Relaxed crystal structures

SbTe (P-3m1), relaxed in r2SCAN:
{"group": "P-3m1", "cell": {"a": 4.309, "c": 25.166}, "sites": [["Te", "2d", "1/3", "2/3", 0.0654], ["Sb", "2c", 0, 0, 0.1323], ["Te", "2d", "2/3", "1/3", 0.2113], ["Sb", "2d", "1/3", "2/3", 0.2899], ["Te", "2c", 0, 0, 0.3574], ["Sb", "2d", "2/3", "1/3", 0.4696]]}

AgSb (P63/mmc), relaxed in r2SCAN:
{"group": "P6_3/mmc", "cell": {"a": 4.427, "c": 5.597}, "sites": [["Ag", "2a", 0, 0, 0], ["Sb", "2c", "1/3", "2/3", 0.25]]}

PdSb (P213), relaxed in r2SCAN:
{"group": "P2_13", "cell": {"a": 5.42}, "sites": [["Pd", "4a", 0.1706, 0.1706, 0.1706], ["Sb", "4a", 0.834, 0.834, 0.834]]}
